Relaxed crystal structures

MoN9 (I4/m), relaxed in r2SCAN:
{"group": "I4/m", "cell": {"a": 9.371, "c": 3.851}, "sites": [["Mo", "2a", 0, 0, 0], ["N", "2b", 0, 0, 0.5], ["N", "8h", 0.0761, 0.2086, 0], ["N", "8h", 0.1171, 0.3193, 0]]}

Mo2N3 (Cmc21), relaxed in r2SCAN:
{"group": "Cmc2_1", "cell": {"a": 9.399, "b": 6.313, "c": 5.724}, "sites": [["Mo", "8b", 0.191, 0.1419, 0.2815], ["N", "8b", 0.2198, 0.124, 0.6188], ["N", "4a", 0, 0.1805, 0.2585]]}

Mo3N20 (I41/amd), relaxed in r2SCAN:
{"group": "I4_1/amd", "origin": 2, "cell": {"a": 12.343, "c": 17.261}, "sites": [["Mo", "4a", 0, 0.75, 0.125], ["Mo", "8c", 0, 0, 0], ["N", "16h", 0, 0.873, 0.0633], ["N", "32i", 0.118, 0.0697, 0.0706], ["N", "32i", 0.1791, 0.1079, 0.1087]]}

Mo7N24 (Im-3m), relaxed in r2SCAN:
{"group": "Im-3m", "cell": {"a": 10.327}, "sites": [["Mo", "12d", 0.25, 0, 0.5], ["Mo", "2a", 0, 0, 0], ["N", "24h", 0, 0.3539, 0.3539], ["N", "12e", 0.1946, 0, 0], ["N", "12e", 0.3022, 0, 0]]}

MoN12 (R-3), relaxed in r2SCAN:
{"group": "R-3", "cell": {"a": 6.571, "c": 18.57}, "sites": [["Mo", "3a", 0, 0, 0], ["N", "18f", 0.2594, 0.0048, 0.062], ["N", "18f", 0.4045, 0.0083, 0.0937]]}

Mo2N3 (P63/mmc), relaxed in r2SCAN:
{"group": "P6_3/mmc", "cell": {"a": 2.888, "c": 15.667}, "sites": [["Mo", "4f", "1/3", "2/3", 0.6576], ["N", "2c", "1/3", "2/3", 0.25], ["N", "4f", "1/3", "2/3", 0.087]]}

MoN4 (P312), relaxed in r2SCAN:
{"group": "P312", "cell": {"a": 5.972, "c": 11.575}, "sites": [["Mo", "1b", 0, 0, 0.5], ["Mo", "1e", "2/3", "1/3", 0], ["Mo", "3j", 0.1668, 0.8332, 0], ["N", "2h", "1/3", "2/3", 0.0949], ["N", "6l", 0.8334, 0.1667, 0.0949], ["N", "6l", 0.2759, -0.0001, 0.6042], ["N", "6l", 0.4235, -0.0001, 0.6625]]}

MoN8 (P4/mcc), relaxed in r2SCAN:
{"group": "P4/mcc", "cell": {"a": 7.894, "c": 5.303}, "sites": [["Mo", "2b", 0, 0, 0], ["N", "8m", 0.2388, 0.1027, 0], ["N", "8m", 0.368, 0.1591, 0]]}

MoN9 (Pm-3m), relaxed in PBEsol:
{"group": "Pm-3m", "cell": {"a": 6.358}, "sites": [["Mo", "1a", 0, 0, 0], ["N", "3d", 0.5, 0, 0], ["N", "6e", 0.3155, 0, 0]]}

Mo(N3)2N (P4mm), relaxed in PBEsol:
{"group": "P4mm", "cell": {"a": 6.39, "c": 4.056}, "sites": [["Mo", "1a", 0, 0, 0], ["N", "1a", 0, 0, 0.4156], ["N", "2c", 0.5, 0, 0.9416], ["N", "4e", 0.3172, 0, 0.936]]}

Mo(N3)2 (P-3m1), relaxed in PBEsol:
{"group": "P-3m1", "cell": {"a": 2.949, "c": 11.077}, "sites": [["Mo", "1a", 0, 0, 0], ["N", "2d", "1/3", "2/3", 0.1218], ["N", "2d", "1/3", "2/3", 0.2344], ["N", "2d", "1/3", "2/3", 0.338]]}

MoN9 (Pm-3m), relaxed in r2SCAN:
{"group": "Pm-3m", "cell": {"a": 6.426}, "sites": [["Mo", "1a", 0, 0, 0], ["N", "3d", 0.5, 0, 0], ["N", "6e", 0.3188, 0, 0]]}

Mo2N (Fd-3m), relaxed in r2SCAN:
{"group": "Fd-3m", "origin": 2, "cell": {"a": 8.315}, "sites": [["Mo", "32e", 0.2579, 0.2579, 0.2579], ["N", "16c", 0, 0, 0]]}
